Relaxed crystal structures

Sm3NiAl3Ge2 (P-62m), relaxed in r2SCAN:
{"group": "P-62m", "cell": {"a": 7.035, "c": 4.237}, "sites": [["Sm", "3g", 0.5981, 0, 0.5], ["Al", "3f", 0.225, 0, 0], ["Ge", "2c", "1/3", "2/3", 0], ["Ni", "1b", 0, 0, 0.5]]}

SmScP2 (R-3m), relaxed in r2SCAN:
{"group": "R-3m", "cell": {"a": 3.945, "c": 19.233}, "sites": [["Sm", "3a", 0, 0, 0], ["Sc", "3b", 0, 0, 0.5], ["P", "6c", 0, 0, 0.243]]}

SmLuP2 (R-3m), relaxed in r2SCAN:
{"group": "R-3m", "cell": {"a": 4.009, "c": 19.618}, "sites": [["Sm", "3a", 0, 0, 0], ["Lu", "3b", 0, 0, 0.5], ["P", "6c", 0, 0, 0.2459]]}

SmReB2 (Pnma), relaxed in r2SCAN:
{"group": "Pnma", "cell": {"a": 5.994, "b": 5.362, "c": 6.523}, "sites": [["Sm", "4c", 0.0121, 0.25, 0.6585], ["Re", "4c", 0.1799, 0.25, 0.1864], ["B", "8d", 0.3714, 0.0765, 0.4614]]}

SmMnB2 (Pnma), relaxed in r2SCAN:
{"group": "Pnma", "cell": {"a": 5.977, "b": 5.332, "c": 6.459}, "sites": [["Sm", "4c", 0.0086, 0.25, 0.6579], ["Mn", "4c", 0.1835, 0.25, 0.1879], ["B", "8d", 0.3807, 0.0871, 0.4624]]}

SmMnB2 (Pnma), no spin, relaxed in r2SCAN:
{"group": "Pnma", "cell": {"a": 5.883, "b": 5.293, "c": 6.166}, "sites": [["Sm", "4c", -0.0016, 0.25, 0.6461], ["Mn", "4c", 0.1765, 0.25, 0.1856], ["B", "8d", 0.3794, 0.0799, 0.4482]]}

Sm4YbNi2B6 (R-3m), relaxed in r2SCAN:
{"group": "R-3m", "cell": {"a": 5.43, "c": 24.211}, "sites": [["Yb", "3a", 0, 0, 0], ["Sm", "6c", 0, 0, 0.2514], ["Sm", "6c", 0, 0, 0.4157], ["Ni", "6c", 0, 0, 0.1208], ["B", "18g", 0.3323, 0, 0.5]]}

Sm4Mn2FeB6 (R-3m), relaxed in r2SCAN:
{"group": "R-3m", "cell": {"a": 5.396, "c": 23.013}, "sites": [["Fe", "3a", 0, 0, 0], ["Sm", "6c", 0, 0, 0.2554], ["Sm", "6c", 0, 0, 0.4116], ["Mn", "6c", 0, 0, 0.1116], ["B", "18g", 0.3322, 0, 0.5]]}

Sm4ThCo2B6 (R-3m), relaxed in r2SCAN:
{"group": "R-3m", "cell": {"a": 5.439, "c": 23.616}, "sites": [["Th", "3a", 0, 0, 0], ["Sm", "6c", 0, 0, 0.2527], ["Sm", "6c", 0, 0, 0.415], ["Co", "6c", 0, 0, 0.1188], ["B", "18g", 0.3332, 0, 0.5]]}

Sm2ReMnB4 (P21/m), relaxed in r2SCAN:
{"group": "P2_1/m", "cell": {"a": 6.006, "b": 5.376, "c": 6.542, "beta": 88.9}, "sites": [["Sm", "2e", 0.0131, 0.25, 0.6626], ["Sm", "2e", 0.5123, 0.25, 0.8407], ["Mn", "2e", 0.1741, 0.25, 0.1953], ["Re", "2e", 0.6869, 0.25, 0.3167], ["B", "4f", 0.3768, 0.0832, 0.4688], ["B", "4f", 0.8772, 0.0843, 0.0404]]}

Sm4MgNi2B6 (R-3m), relaxed in r2SCAN:
{"group": "R-3m", "cell": {"a": 5.392, "c": 23.495}, "sites": [["Mg", "3a", 0, 0, 0], ["Sm", "6c", 0, 0, 0.2535], ["Sm", "6c", 0, 0, 0.4127], ["Ni", "6c", 0, 0, 0.1193], ["B", "18g", 0.3314, 0, 0.5]]}

CaSm4Ni2B6 (R-3m), relaxed in r2SCAN:
{"group": "R-3m", "cell": {"a": 5.434, "c": 24.586}, "sites": [["Ca", "3a", 0, 0, 0], ["Sm", "6c", 0, 0, 0.2497], ["Sm", "6c", 0, 0, 0.4175], ["Ni", "6c", 0, 0, 0.1217], ["B", "18g", 0.3325, 0, 0.5]]}
